Relaxed surfaces of CuZn (Pm-3m)

Miller indices refer to the conventional cell with roughly a = 2.9 Å. A slab's termination, or an adsorbate's site, needn't be the most stable one. Unless it was free, the lattice is the bulk crystal's, which may come from another functional.

A (110) slab (4 Cu and 4 Zn atoms), relaxed in RPBE:
8
Lattice="3.0011 0 0 0 4.2441 0 0 0 20.5062" pbc="T T F"
Zn 1.501 2.122 6.888
Cu 0 0 7.206
Cu 0 2.122 9.045
Zn 1.501 0 9.307
Zn 1.501 2.122 11.2
Cu 0 0 11.462
Cu 0 2.122 13.301
Zn 1.501 0 13.618

A (110) slab with H added as an adsorbate (8 Cu, 1 H and 8 Zn atoms), relaxed in RPBE with the first 8 atoms held:
17
Lattice="3.0011 4.2441 0 -3.0011 4.2441 0 0 0 20.5062" pbc="T T F"
Zn -1.501 2.122 5.638
Zn 1.501 2.122 5.638
Cu 0 0 5.956
Cu 0 4.244 5.956
Cu 0 2.122 7.795
Cu 0 6.366 7.795
Zn -1.501 4.244 8.057
Zn 1.501 4.244 8.057
Zn -1.501 6.365 9.922
Zn 1.501 6.341 10.077
Cu -2.977 4.229 10.263
Cu -0.024 4.229 10.263
Cu 0.14 2.186 12.165
Cu -0.14 6.43 12.165
Zn -1.501 4.166 12.445
Zn 1.501 4.425 12.361
H -1.501 5.978 13.159

A (110) slab with H added as an adsorbate (8 Cu, 1 H and 8 Zn atoms), relaxed in RPBE with the first 8 atoms held:
17
Lattice="3.0011 4.2441 0 -3.0011 4.2441 0 0 0 20.5062" pbc="T T F"
Zn -1.501 2.122 5.638
Zn 1.501 2.122 5.638
Cu 0 0 5.956
Cu 0 4.244 5.956
Cu 0 2.122 7.795
Cu 0 6.366 7.795
Zn -1.501 4.244 8.057
Zn 1.501 4.244 8.057
Zn -1.43 2.152 9.988
Zn 1.43 2.152 9.988
Cu 0 4.322 10.173
Cu 0 8.467 10.357
Cu 0 6.275 12.005
Cu 0 1.949 12.21
Zn -1.461 4.113 12.43
Zn 1.461 4.113 12.43
H 0 3.165 13.336

A (110) slab with CO added as an adsorbate (1 C, 8 Cu, 1 O and 8 Zn atoms), relaxed in RPBE with the first 8 atoms held:
18
Lattice="3.0011 4.2441 0 -3.0011 4.2441 0 0 0 20.5062" pbc="T T F"
Zn -1.501 2.122 5.638
Zn 1.501 2.122 5.638
Cu 0 0 5.956
Cu 0 4.244 5.956
Cu 0 2.122 7.795
Cu 0 6.366 7.795
Zn -1.501 4.244 8.057
Zn 1.501 4.244 8.057
Zn -1.391 2.005 10.055
Zn 1.391 2.005 10.055
Cu 0 8.264 10.087
Cu 0 4.181 10.267
Cu 0 6.369 12.047
Zn -1.609 4.333 12.293
Zn 1.609 4.333 12.293
Cu 0 2.3 12.435
C 0 2.378 14.312
O 0 2.387 15.467

A (110) slab with CO added as an adsorbate (1 C, 8 Cu, 1 O and 8 Zn atoms), relaxed in RPBE with the first 8 atoms held:
18
Lattice="3.0011 4.2441 0 -3.0011 4.2441 0 0 0 20.5062" pbc="T T F"
Zn -1.501 2.122 5.638
Zn 1.501 2.122 5.638
Cu 0 0 5.956
Cu 0 4.244 5.956
Cu 0 2.122 7.795
Cu 0 6.366 7.795
Zn -1.501 4.244 8.057
Zn 1.501 4.244 8.057
Zn 1.501 6.358 9.933
Zn 1.501 2.13 10.047
Cu -2.989 4.243 10.271
Cu -0.012 4.243 10.271
Cu -0.187 2.14 12.232
Cu 0.187 6.384 12.232
Zn 1.501 4.031 12.356
Zn -1.501 4.494 12.371
C -1.501 2.144 13.776
O -1.501 2.142 14.951

A (110) slab (8 Cu and 8 Zn atoms), relaxed in RPBE with the first 8 atoms held:
16
Lattice="3.0011 4.2441 0 -3.0011 4.2441 0 0 0 20.5062" pbc="T T F"
Zn -1.501 2.122 5.638
Zn 1.501 2.122 5.638
Cu 0 0 5.956
Cu 0 4.244 5.956
Cu 0 2.122 7.795
Cu 0 6.366 7.795
Zn -1.501 4.244 8.057
Zn 1.501 4.244 8.057
Zn -1.497 2.129 9.984
Zn 1.497 2.129 9.984
Cu 0 0.005 10.224
Cu 0 4.256 10.251
Cu 0 2.169 12.102
Cu 0 6.394 12.097
Zn -1.515 4.283 12.428
Zn 1.515 4.283 12.428
